Relaxed structures: Fm-3m Ag(111) on I41/a SrMoO4(101)

14 cells of Ag(111) on 3 of SrMoO4(101), with [11-2] along [1-3-1]; the film is strained by +4.9% and −0.4% in the plane and −1.6% along its normal. The learned potential PET-MAD placed the film on the substrate, for up to three pairs of terminations. DFT then relaxed up to 6 Å on each side of the interface, with the rest of the substrate held and the rest of the film rigid, and the same atoms of each slab alone.

The interface (Ag70Mo24O96Sr24), relaxed in r2SCAN+rVV10:
214
Lattice="8.0876 6.5289 0 -8.0876 6.5289 0 0 0 43.2" pbc="T T F"
O -3.747 6.128 6.545
O 1.644 6.128 6.545
O 7.036 6.128 6.545
Sr -5.331 8.028 6.847
Sr 0.06 8.028 6.847
Sr 5.452 8.028 6.847
O -2.076 3.852 6.921
O 3.316 3.852 6.921
O 0.62 10.381 6.921
O 0.672 2.803 7.457
O -2.024 9.332 7.457
O 3.368 9.332 7.457
Mo -2.691 5.306 7.688
Mo 2.7 5.306 7.688
Mo 0.004 11.835 7.688
O -6.691 6.385 8.011
O -1.299 6.385 8.011
O 4.093 6.385 8.011
O -1.271 1.33 8.832
O -3.967 7.859 8.832
O 1.425 7.859 8.832
Mo 0.009 2.548 9.058
Mo -2.686 9.077 9.058
Mo 2.705 9.077 9.058
O -3.502 4.925 9.234
O 1.889 4.925 9.234
O -0.806 11.454 9.234
O -0.76 3.967 9.799
O 4.631 3.967 9.799
O 1.936 10.496 9.799
O 1.332 1.981 10.102
O -1.364 8.509 10.102
O 4.027 8.509 10.102
Sr -5.394 6.34 10.261
Sr -0.003 6.34 10.261
Sr 5.389 6.34 10.261
Sr -2.696 3.671 11.48
Sr 2.696 3.671 11.48
Sr 0 10.2 11.48
O -1.272 1.541 11.61
O -3.968 8.07 11.61
O 1.424 8.07 11.61
O -7.326 6.074 11.954
O -1.935 6.074 11.954
O 3.457 6.074 11.954
O -4.63 5.152 12.373
O 0.761 5.152 12.373
O 6.153 5.152 12.373
Mo 0 0.963 12.708
Mo -2.696 7.492 12.708
Mo 2.696 7.492 12.708
O 1.272 2.17 12.997
O -1.424 8.699 12.997
O 3.968 8.699 12.997
O -1.272 3.577 13.647
O 4.12 3.577 13.647
O 1.424 10.106 13.647
Mo -5.392 4.784 13.936
Mo 0 4.784 13.936
Mo 5.392 4.784 13.936
O -3.457 7.125 14.271
O 1.934 7.125 14.271
O 7.326 7.125 14.271
O -6.153 6.202 14.689
O -0.761 6.202 14.689
O 4.63 6.202 14.689
O -4.12 4.206 15.034
O 1.272 4.206 15.034
O -1.424 10.735 15.034
Sr -5.392 8.605 15.163
Sr 0 8.605 15.163
Sr 5.392 8.605 15.163
Sr -2.696 5.897 16.391
Sr 2.696 5.897 16.391
Sr 0 12.426 16.391
O -1.272 3.768 16.521
O 4.12 3.768 16.521
O 1.424 10.296 16.521
O 0.761 1.772 16.865
O -1.935 8.3 16.865
O 3.457 8.3 16.865
O -4.63 7.378 17.283
O 0.761 7.378 17.283
O 6.153 7.378 17.283
Mo 0 3.189 17.619
Mo -2.696 9.718 17.619
Mo 2.696 9.718 17.619
O -4.12 4.396 17.907
O 1.272 4.396 17.907
O -1.424 10.925 17.907
O -6.663 5.803 18.558
O -1.272 5.803 18.558
O 4.12 5.803 18.558
Mo -5.392 7.01 18.846
Mo 0 7.01 18.846
Mo 5.392 7.01 18.846
O -0.761 2.822 19.182
O -3.457 9.351 19.182
O 1.934 9.351 19.182
O 1.934 1.899 19.6
O -0.761 8.428 19.6
O 4.63 8.428 19.6
O -4.131 6.422 19.938
O 1.267 6.427 19.933
O 6.654 6.423 19.937
Sr -2.688 4.293 20.096
Sr 2.698 4.293 20.096
Sr 0.007 10.818 20.096
Sr 0.008 1.625 21.288
Sr -2.687 8.149 21.282
Sr 2.703 8.153 21.288
O -6.738 5.977 21.463
O -1.335 5.979 21.458
O 4.049 5.984 21.464
O -4.607 4.006 21.763
O 0.773 4 21.76
O -1.911 10.528 21.754
O -1.877 3.068 22.318
O 3.519 3.05 22.279
O 0.828 9.574 22.331
Mo -5.398 5.42 22.496
Mo -0.011 5.412 22.506
Mo 5.391 5.414 22.488
O -4.145 6.665 22.731
O 1.243 6.658 22.73
O 6.649 6.654 22.721
O 1.355 1.552 23.519
O -1.365 8.083 23.511
O 4.042 8.111 23.524
Mo 2.712 2.673 23.826
Mo -2.671 2.668 23.863
Mo 0.018 9.152 23.863
O -6.038 5.108 24.091
O -0.679 5.118 24.095
O 4.753 5.109 24.086
O 2.044 4.117 24.556
O -3.305 4.088 24.685
Sr -2.741 6.466 24.708
Sr 2.695 6.453 24.692
O -0.616 10.576 24.674
Sr -0.018 12.958 24.692
O -1.574 1.872 25.007
O 1.083 8.354 25.038
O -4.275 8.482 25.02
Ag -1.597 1.881 27.447
Ag -3.904 9.325 27.407
Ag -1.022 9.879 27.446
Ag 1.28 2.345 27.521
Ag -3.333 4.245 27.454
Ag -0.432 4.725 27.465
Ag 5.312 5.642 27.494
Ag -5.08 6.553 27.53
Ag 0.708 7.512 27.462
Ag 1.883 10.31 27.477
Ag 2.442 5.132 27.603
Ag 3.609 7.947 27.581
Ag -2.135 7.036 27.677
Ag 0.157 12.617 27.709
Ag -3.186 2.575 29.782
Ag -0.325 3.018 29.766
Ag 2.575 3.462 29.805
Ag -4.945 4.87 29.791
Ag -2.065 5.305 29.82
Ag 0.809 5.834 29.794
Ag 3.725 6.271 29.834
Ag 6.58 6.769 29.818
Ag -3.788 7.7 29.813
Ag -0.858 8.197 29.812
Ag 1.997 8.62 29.791
Ag -2.649 10.46 29.752
Ag 0.248 10.899 29.832
Ag -6.646 7.24 29.852
Ag -0.187 1.325 32.096
Ag -1.92 3.657 32.096
Ag 0.969 4.123 32.096
Ag 3.857 4.589 32.096
Ag -6.541 5.522 32.096
Ag -3.653 5.988 32.096
Ag -0.764 6.455 32.096
Ag 2.124 6.921 32.096
Ag 5.012 7.387 32.096
Ag -5.386 8.32 32.096
Ag -2.497 8.786 32.096
Ag 0.391 9.253 32.096
Ag 3.279 9.719 32.096
Ag -1.342 11.585 32.096
Ag -1.783 1.96 34.393
Ag 1.106 2.427 34.393
Ag -3.516 4.292 34.393
Ag -0.627 4.758 34.393
Ag 2.261 5.225 34.393
Ag 5.149 5.691 34.393
Ag -5.249 6.624 34.393
Ag -2.36 7.09 34.393
Ag 0.528 7.556 34.393
Ag 3.417 8.023 34.393
Ag -4.093 9.422 34.393
Ag -1.205 9.888 34.393
Ag 1.683 10.354 34.393
Ag -0.05 12.686 34.393
Ag -0.49 3.06 36.7
Ag 2.399 3.527 36.7
Ag -5.111 4.926 36.7
Ag -2.223 5.392 36.7
Ag 0.666 5.859 36.7
Ag 3.554 6.325 36.7
Ag 6.442 6.791 36.7
Ag -6.844 7.258 36.7
Ag -3.956 7.724 36.7
Ag -1.067 8.19 36.7
Ag 1.821 8.657 36.7
Ag 4.71 9.123 36.7
Ag -2.8 10.522 36.7
Ag 0.088 10.988 36.7

The strained slab of Fm-3m Ag(111) alone (Ag70), relaxed in r2SCAN+rVV10:
70
Lattice="8.0876 6.5289 0 -8.0876 6.5289 0 0 0 22.4" pbc="T T F"
Ag -1.607 1.892 6.626
Ag 1.282 2.358 6.625
Ag -3.341 4.223 6.625
Ag -0.452 4.689 6.626
Ag 2.436 5.156 6.625
Ag 5.325 5.623 6.625
Ag -5.072 6.556 6.626
Ag -2.183 7.022 6.626
Ag 0.704 7.489 6.625
Ag 3.593 7.955 6.625
Ag -3.918 9.353 6.625
Ag -1.03 9.821 6.625
Ag 1.859 10.286 6.625
Ag 0.127 12.618 6.625
Ag -0.323 3.005 8.912
Ag 2.564 3.472 8.912
Ag -4.946 4.871 8.912
Ag -2.058 5.337 8.912
Ag 0.83 5.804 8.911
Ag 3.719 6.27 8.911
Ag 6.609 6.736 8.912
Ag -6.678 7.203 8.912
Ag -3.789 7.669 8.912
Ag -0.901 8.137 8.911
Ag 1.988 8.601 8.912
Ag 4.876 9.068 8.912
Ag -2.635 10.467 8.912
Ag 0.254 10.933 8.912
Ag -0.193 1.311 11.204
Ag -1.925 3.643 11.204
Ag 0.963 4.109 11.204
Ag 3.851 4.576 11.204
Ag -6.547 5.508 11.204
Ag -3.659 5.975 11.204
Ag -0.77 6.441 11.204
Ag 2.118 6.907 11.204
Ag 5.007 7.374 11.204
Ag -5.392 8.307 11.204
Ag -2.503 8.773 11.204
Ag 0.385 9.239 11.204
Ag 3.274 9.706 11.204
Ag -1.348 11.571 11.204
Ag -1.788 1.947 13.501
Ag 1.1 2.413 13.501
Ag -3.522 4.279 13.501
Ag -0.633 4.745 13.501
Ag 2.255 5.211 13.501
Ag 5.144 5.678 13.501
Ag -5.255 6.61 13.501
Ag -2.366 7.077 13.501
Ag 0.522 7.543 13.501
Ag 3.411 8.009 13.501
Ag -4.099 9.408 13.501
Ag -1.211 9.875 13.501
Ag 1.678 10.341 13.501
Ag -0.055 12.673 13.501
Ag -0.495 3.047 15.808
Ag 2.393 3.513 15.808
Ag -5.117 4.912 15.808
Ag -2.229 5.379 15.808
Ag 0.66 5.845 15.808
Ag 3.548 6.311 15.808
Ag 6.437 6.778 15.808
Ag -6.85 7.244 15.808
Ag -3.961 7.71 15.808
Ag -1.073 8.177 15.808
Ag 1.815 8.643 15.808
Ag 4.704 9.109 15.808
Ag -2.806 10.508 15.808
Ag 0.082 10.975 15.808
